Relaxed surfaces of ZnGeO3 (R-3)

Miller indices refer to the conventional cell with roughly a = 5.0 Å, c = 13.8 Å. A slab's termination, or an adsorbate's site, needn't be the most stable one. Unless it was free, the lattice is the bulk crystal's, which may come from another functional.

A (0001) slab (6 Ge, 18 O and 6 Zn atoms), relaxed in r2SCAN+rVV10:
30
Lattice="4.9653 0 0 -2.4826 4.3 0 0 0 26.8127" pbc="T T F"
Zn 0 0 7.471
O 1.855 0.025 7.741
O 4.016 1.594 7.741
O 1.577 2.681 7.741
Ge 0 2.867 8.699
Ge 2.483 1.433 8.853
O 0.871 1.6 9.851
O -1.532 2.746 9.851
O 0.662 4.254 9.851
Zn 0 0 10.664
Zn 0 2.867 11.571
O 1.509 0.117 12.353
O 4.109 1.249 12.353
O 1.829 2.934 12.353
Ge 2.483 1.433 13.252
Ge 0 0 13.561
O 3.339 0.185 14.46
O 0.973 1.316 14.46
O 3.136 2.799 14.46
Zn 0 2.867 15.242
Zn 2.483 1.433 16.149
O -0.662 1.479 16.962
O 1.532 2.987 16.962
O -0.871 4.133 16.962
Ge 0 0 17.959
Ge 0 2.867 18.113
O 0.628 1.408 19.072
O -1.577 3.052 19.072
O 0.949 4.139 19.072
Zn 2.483 1.433 19.342

A (0001) slab (10 Ge, 30 O and 10 Zn atoms), relaxed in r2SCAN+rVV10 with the first 20 atoms held:
50
Lattice="4.9653 0 0 -2.4826 4.3 0 0 0 36.0119" pbc="T T F"
Ge 0 0 13.554
O 3.341 0.187 14.464
O 0.974 1.313 14.464
O 3.133 2.8 14.464
Zn 0 2.867 15.243
Zn 2.483 1.433 16.169
O -0.65 1.5 16.948
O 1.509 2.987 16.948
O -0.859 4.113 16.948
Ge 0 0 17.858
Ge 0 2.867 18.154
O 0.65 1.367 19.064
O -1.624 3.054 19.064
O 0.974 4.18 19.064
Zn 2.483 1.433 19.843
Zn 0 0 20.769
O 1.833 0.067 21.548
O 3.991 1.554 21.548
O 1.624 2.68 21.548
Ge 0 2.867 22.458
Zn 0 0 7.473
O 1.855 0.025 7.743
O 4.016 1.594 7.743
O 1.577 2.681 7.743
Ge 0 2.867 8.701
Ge 2.483 1.433 8.854
O 0.871 1.6 9.851
O -1.533 2.746 9.851
O 0.662 4.254 9.851
Zn 0 0 10.661
Zn 0 2.867 11.574
O 1.511 0.118 12.354
O 4.107 1.25 12.354
O 1.83 2.932 12.354
Ge 2.483 1.433 13.261
Ge 2.483 1.433 22.751
O 0.858 1.617 23.658
O -1.511 2.748 23.658
O 0.653 4.235 23.658
Zn 0 0 24.438
Zn 0 2.867 25.35
O 1.533 0.121 26.16
O 4.095 1.267 26.16
O 1.821 2.912 26.16
Ge 2.483 1.433 27.158
Ge 0 0 27.311
O 3.389 0.186 28.269
O 0.949 1.273 28.269
O 3.11 2.842 28.269
Zn 0 2.867 28.539
